Relaxed surfaces of WAl6O12 (R-3)

Miller indices refer to the conventional cell with roughly a = 4.8 Å, c = 51.5 Å. A slab's termination, or an adsorbate's site, needn't be the most stable one. Unless it was free, the lattice is the bulk crystal's, which may come from another functional.

A (0001) slab (12 Al, 24 O and 2 W atoms), relaxed in r2SCAN with the first 18 atoms held:
38
Lattice="4.7587 0 0 -2.3794 4.1212 0 0 0 31.4415" pbc="T T F"
Al 2.379 1.374 11.69
O -0.713 1.282 12.517
O 1.626 2.863 12.517
O -0.913 4.097 12.517
Al 0 2.747 13.468
Al 0 0 13.758
O 3.129 0.002 14.629
O 0.817 1.411 14.629
O 3.193 2.709 14.629
W 2.379 1.374 15.745
O 1.584 0.012 16.853
O 3.956 1.366 16.853
O 1.598 2.743 16.853
Al 0 0 17.894
Al 0 2.747 17.868
O 3.161 0.004 18.909
O 0.803 1.381 18.909
O 3.174 2.735 18.909
Al 0 0 8.039
O -0.806 1.475 8.192
O 1.505 2.685 8.192
O -0.699 4.082 8.192
Al 2.379 1.374 9.071
Al 0 2.747 9.331
O 3.121 0.096 10.337
O 0.902 1.37 10.337
O 3.115 2.655 10.337
Al 0 0 11.193
W 2.379 1.374 20.011
O 1.608 0.04 21.162
O 3.92 1.373 21.162
O 1.61 2.709 21.162
Al 0 0 22.237
Al 0 2.747 22.236
O 0.685 1.374 23.234
O -1.532 2.841 23.234
O 0.847 4.027 23.234
Al 2.379 1.374 23.288
